Cu2Ga6AsP3Te4 (Fmm2)

This crystal was modelled from CuGa3As2Te2 (P-4m2; itself a constructed crystal) by replacing 75% of the As by P in an ordered pattern.

The geometry is from HSE06 (VASP, 500 eV cutoff) under symmetry constraints. Values from r2SCAN (VASP) follow a separate relaxation.

Computing times, on virtual CPUs of a shared Intel Xeon server
Method | k-points | One run
HSE06 (VASP) | 2×2×2 | 6.3 min on 16 CPUs
r2SCAN (VASP) | 5×5×5 | 4.6 min on 16 CPUs
One run is the wall time to compute the 16-atom cell from scratch, at fixed geometry with those k-points, plus any analysis of its bands, orbitals and charges, which differs between methods. Semilocal runs correct the energies, forces and stresses of HSE06 (VASP) for a coarse k-mesh, and a single run's time leaves them out.

Spin-orbit coupling is left out of the properties listed below, though the crystal holds Te. The formation energy's elemental references include orthorhombic P. The HSE06 k-mesh is coarse, which can put its gap about 0.1 eV off.

data_Cu2Ga6AsP3Te4
_symmetry_space_group_name_H-M 'Fmm2'
_symmetry_Int_Tables_number 42
_cell_length_a 8.095
_cell_length_b 8.097
_cell_length_c 23.458
_cell_angle_alpha 90
_cell_angle_beta 90
_cell_angle_gamma 90
loop_
_atom_site_label
_atom_site_fract_x
_atom_site_fract_y
_atom_site_fract_z
Cu1 0.2473 0 0.2495
Ga1 0.245 0 0.0015
Ga2 0 0.2559 0.386
Ga3 0 0.2523 0.113
P1 0 0 0.9437
As1 0 0 0.4434
P2 0.25 0.25 0.0574
Te1 0 0 0.1824
Te2 0 0 0.6843
Te3 0.25 0.25 0.3157

Band gap (eV): HSE06 gives 1.13, r2SCAN gives 0.53
Formation energy (eV/atom): HSE06 gives −0.429, r2SCAN gives −0.391
Volume per atom (Å³): HSE06 gives 24.02, r2SCAN gives 23.90

In HSE06 the gap is nearly direct in this ordered cell; the valence edge is mainly Te p and Cu d. Local-orbital LDA in the program SIESTA disagrees on the band gap, giving 0.21 eV. PBEsol in the program Quantum ESPRESSO disagrees on the band gap, giving 0.22 eV.

At 0 K, the machine-learned potential PET-MAD-S 1.6+D3(BJ) finds no imaginary vibration in a supercell of 64 atoms.